Relaxed structures: Cmcm InI(111) on P63/mmc SrCuAs(10-12)

2 cells of InI(111) on 2 of SrCuAs(10-12), with [11-2] along [1-210]; the film is strained by +4.8% and +2.9% in the plane and −1.4% along its normal. The learned potential PET-MAD placed the film on the substrate, for up to three pairs of terminations. DFT then relaxed up to 6 Å on each side of the interface, with the rest of the substrate held and the rest of the film rigid, and the same atoms of each slab alone.

The interface (32 As, 32 Cu, 28 I, 28 In and 32 Sr atoms), relaxed in r2SCAN+rVV10:
152
Lattice="8.484 0 0 0 11.2447 0 0 0 56" pbc="T T F"
As 0 8.104 6.706
As 4.242 8.104 6.706
Cu 2.117 2.64 6.889
Cu 6.359 2.64 6.889
Sr 2.119 5.862 6.928
Sr 6.361 5.862 6.928
Sr 4.236 11.199 7.111
Sr 8.478 11.199 7.111
As 4.236 3.276 7.429
As 8.478 3.276 7.429
Cu 2.12 8.893 7.515
Cu 6.362 8.893 7.515
Cu -0.001 4.893 9.31
Cu 4.242 4.893 9.31
As 2.121 10.558 9.362
As 6.363 10.558 9.362
Sr 4.24 8.094 9.839
Sr 8.482 8.094 9.839
Sr 2.118 2.48 9.9
Sr 6.36 2.48 9.9
Cu 4.241 0.075 10.291
Cu 8.483 0.075 10.291
As 2.119 5.656 10.257
As 6.361 5.656 10.257
As 0 1.654 12.137
As 4.242 1.654 12.137
Cu 2.121 7.276 12.137
Cu 6.363 7.276 12.137
Sr 0 4.865 12.6
Sr 4.242 4.865 12.6
Sr 2.121 10.488 12.6
Sr 6.363 10.488 12.6
Cu 2.121 2.454 13.064
Cu 6.363 2.454 13.064
As 0 8.076 13.064
As 4.242 8.076 13.064
As 2.121 4.054 14.918
As 6.363 4.054 14.918
Cu 0 9.677 14.918
Cu 4.242 9.677 14.918
Sr 0 1.643 15.381
Sr 4.242 1.643 15.381
Sr 2.121 7.266 15.381
Sr 6.363 7.266 15.381
Cu 0 4.854 15.845
Cu 4.242 4.854 15.845
As 2.121 10.477 15.845
As 6.363 10.477 15.845
Cu 2.121 0.832 17.699
Cu 6.363 0.832 17.699
As 0 6.455 17.699
As 4.242 6.455 17.699
Sr 2.121 4.043 18.162
Sr 6.363 4.043 18.162
Sr 0 9.666 18.162
Sr 4.242 9.666 18.162
As 0 1.632 18.626
As 4.242 1.632 18.626
Cu 2.121 7.255 18.626
Cu 6.363 7.255 18.626
Cu 0 3.233 20.48
Cu 4.242 3.233 20.48
As 2.121 8.855 20.48
As 6.363 8.855 20.48
Sr 2.121 0.822 20.943
Sr 6.363 0.822 20.943
Sr 0 6.444 20.943
Sr 4.242 6.444 20.943
As 2.121 4.033 21.407
As 6.363 4.033 21.407
Cu 0 9.655 21.407
Cu 4.242 9.655 21.407
As 0.004 0.021 23.282
As 4.238 0.038 23.261
Cu 2.13 5.6 23.269
Cu 6.375 5.596 23.267
Sr 0.006 3.209 23.716
Sr 4.233 3.215 23.73
Sr 2.123 8.816 23.669
Sr 6.381 8.819 23.696
Cu 2.107 0.781 24.248
Cu 6.375 0.784 24.194
As 0.016 6.376 24.187
As 4.257 6.371 24.175
As 6.338 2.443 26.017
Cu 0.002 8.006 26.018
Cu 4.259 8.002 25.973
As 2.131 2.415 26.163
Sr 2.143 5.677 26.511
Sr 6.403 5.683 26.487
Sr 4.266 11.178 26.475
Sr 0.004 11.088 26.645
As 2.148 8.875 26.71
As 6.351 8.858 26.799
Cu 8.457 2.901 26.904
Cu 4.261 3.034 27.038
I 4.354 4.956 28.983
I 0.07 5.897 29.043
In 7.023 2.592 29.276
In 3.032 8.768 29.287
I 4.539 0.706 29.601
In 1.836 2.563 29.552
In 6.329 8.556 29.562
I 0.329 10.796 29.918
In 4.994 9.815 32.401
In 0.796 4.613 32.462
I 6.85 2.256 32.593
I 2.429 7.66 32.62
I 2.595 0.963 33.225
I 6.794 6.57 33.157
In 4.28 3.914 33.391
In 0.064 9.658 33.352
In 7.858 1.106 35.586
In 3.616 6.729 35.586
I 1.052 4.337 35.72
I 5.294 9.96 35.72
I 5.375 3.106 36.372
I 1.133 8.729 36.372
In 2.813 0.72 36.494
In 7.055 6.343 36.494
In 2.146 3.276 38.805
In 6.388 8.899 38.805
I 8.066 0.885 38.94
I 3.824 6.507 38.94
I 8.147 5.277 39.592
I 3.905 10.899 39.592
In 5.584 2.89 39.714
In 1.342 8.513 39.714
In 4.917 5.447 42.025
In 0.675 11.069 42.025
I 2.353 3.055 42.16
I 6.595 8.678 42.16
I 6.676 1.824 42.812
I 2.434 7.447 42.812
In 8.356 5.061 42.934
In 4.114 10.683 42.934
In 3.533 1.99 45.281
In 7.775 7.612 45.281
I 5.137 5.122 45.406
I 0.895 10.744 45.406
I 0.968 3.903 46.087
I 5.21 9.525 46.087
In 6.866 1.416 46.348
In 2.624 7.039 46.348
In 6.207 4.316 48.348
In 1.965 9.938 48.348
I 3.689 1.573 48.588
I 7.931 7.196 48.588
I 7.955 0.419 49.257
In 1.323 3.699 49.305
I 3.713 6.042 49.257
In 5.565 9.321 49.305

The strained slab of Cmcm InI(111) alone (28 I and 28 In atoms), relaxed in r2SCAN+rVV10:
56
Lattice="8.484 0 0 0 11.2447 0 0 0 33.6" pbc="T T F"
I 4.057 0.116 6.811
In 6.439 2.446 6.76
I 8.299 5.739 6.811
In 2.197 8.068 6.76
I 4.083 4.591 7.478
I 8.325 10.213 7.478
In 1.546 1.822 7.723
In 5.788 7.445 7.723
In 0.905 4.726 9.71
In 5.147 10.348 9.71
I 6.783 2.243 9.98
I 2.541 7.865 9.98
I 2.619 1.008 10.659
I 6.861 6.631 10.659
In 4.225 4.148 10.787
In 8.467 9.77 10.787
In 7.867 1.069 13.121
In 3.626 6.691 13.121
I 1.061 4.299 13.255
I 5.303 9.922 13.255
I 5.384 3.069 13.907
I 1.143 8.691 13.907
In 2.822 0.682 14.029
In 7.064 6.305 14.029
In 2.155 3.239 16.34
In 6.397 8.861 16.34
I 8.075 0.847 16.475
I 3.833 6.47 16.475
I 8.156 5.239 17.127
I 3.914 10.861 17.127
In 5.594 2.853 17.249
In 1.352 8.475 17.249
In 4.927 5.409 19.56
In 0.685 11.031 19.56
I 2.362 3.017 19.695
I 6.604 8.64 19.695
I 6.686 1.786 20.347
I 2.444 7.409 20.347
In 8.365 5.023 20.469
In 4.123 10.645 20.469
In 3.542 1.952 22.816
In 7.784 7.574 22.816
I 5.146 5.084 22.941
I 0.904 10.707 22.941
I 0.978 3.865 23.622
I 5.22 9.487 23.622
In 6.875 1.379 23.883
In 2.633 7.001 23.883
In 6.216 4.278 25.884
In 1.974 9.9 25.884
I 3.698 1.535 26.123
I 7.941 7.158 26.123
I 7.965 0.381 26.792
In 1.332 3.661 26.84
I 3.723 6.004 26.792
In 5.574 9.284 26.84
